Relaxed crystal structures

Co3Te8 (R-3), relaxed in r2SCAN+rVV10:
{"group": "R-3", "cell": {"a": 9.015, "c": 10.776}, "sites": [["Co", "9e", 0.5, 0, 0], ["Te", "6c", 0, 0, 0.3664], ["Te", "18f", 0.259, 0.0052, 0.8756]]}

CoTe5 (P-3m1), relaxed in r2SCAN+rVV10:
{"group": "P-3m1", "cell": {"a": 3.976, "c": 11.894}, "sites": [["Co", "1a", 0, 0, 0], ["Te", "2d", "1/3", "2/3", 0.1004], ["Te", "2d", "2/3", "1/3", 0.3362], ["Te", "1b", 0, 0, 0.5]]}

CoMoTe4 (P3m1), relaxed in r2SCAN+rVV10:
{"group": "P3m1", "cell": {"a": 3.619, "c": 12.86}, "sites": [["Co", "1a", 0, 0, 0], ["Te", "1b", "1/3", "2/3", 0.1097], ["Te", "1c", "2/3", "1/3", 0.8914], ["Mo", "1b", "1/3", "2/3", 0.5051], ["Te", "1a", 0, 0, 0.3677], ["Te", "1a", 0, 0, 0.6417]]}

CoMoTe4 (R3m), relaxed in r2SCAN+rVV10:
{"group": "R3m", "cell": {"a": 3.637, "c": 38.166}, "sites": [["Co", "3a", 0, 0, 0], ["Te", "3a", 0, 0, 0.7028], ["Te", "3a", 0, 0, 0.2968], ["Mo", "3a", 0, 0, 0.1657], ["Te", "3a", 0, 0, 0.4532], ["Te", "3a", 0, 0, 0.5451]]}

CoWTe4 (P63/mmc), relaxed in r2SCAN+rVV10:
{"group": "P6_3/mmc", "cell": {"a": 3.603, "c": 26.068}, "sites": [["Co", "2a", 0, 0, 0], ["Te", "4f", "1/3", "2/3", 0.0544], ["W", "2c", "1/3", "2/3", 0.25], ["Te", "4e", 0, 0, 0.182]]}

CoMoTe4 (P63/mmc), relaxed in r2SCAN+rVV10:
{"group": "P6_3/mmc", "cell": {"a": 3.61, "c": 25.918}, "sites": [["Co", "2a", 0, 0, 0], ["Te", "4f", "1/3", "2/3", 0.0545], ["Mo", "2c", "1/3", "2/3", 0.25], ["Te", "4e", 0, 0, 0.1818]]}

CoWTe4 (P21/m), relaxed in r2SCAN+rVV10:
{"group": "P2_1/m", "cell": {"a": 6.332, "b": 3.586, "c": 13.327, "beta": 99.67}, "sites": [["Co", "2e", 0.246, 0.25, -0.0008], ["Te", "2e", 0.617, 0.25, 0.1049], ["Te", "2e", 0.8787, 0.25, 0.8911], ["W", "2e", 0.8191, 0.25, 0.4927], ["Te", "2e", 0.1393, 0.25, 0.6549], ["Te", "2e", 0.3866, 0.25, 0.3905]]}

Co3Te4I2 (P-3m1), relaxed in r2SCAN+D4:
{"group": "P-3m1", "cell": {"a": 3.789, "c": 17.631}, "sites": [["Co", "1a", 0, 0, 0], ["Te", "2d", "1/3", "2/3", 0.0727], ["I", "2d", "2/3", "1/3", 0.2592], ["Co", "2c", 0, 0, 0.3439], ["Te", "2d", "1/3", "2/3", 0.4186]]}

CoGeTe4 (P-3m1), relaxed in r2SCAN+D4:
{"group": "P-3m1", "cell": {"a": 3.879, "c": 11.639}, "sites": [["Co", "1a", 0, 0, 0], ["Te", "2d", "1/3", "2/3", 0.1055], ["Te", "2d", "2/3", "1/3", 0.3562], ["Ge", "1b", 0, 0, 0.5]]}

CoGaTe3 (P-3m1), relaxed in r2SCAN+rVV10:
{"group": "P-3m1", "cell": {"a": 3.906, "c": 19.014}, "sites": [["Co", "2c", 0, 0, 0.1407], ["Te", "2d", "2/3", "1/3", 0.0744], ["Te", "2d", "1/3", "2/3", 0.2034], ["Te", "2d", "2/3", "1/3", 0.3666], ["Ga", "2c", 0, 0, 0.4365]]}
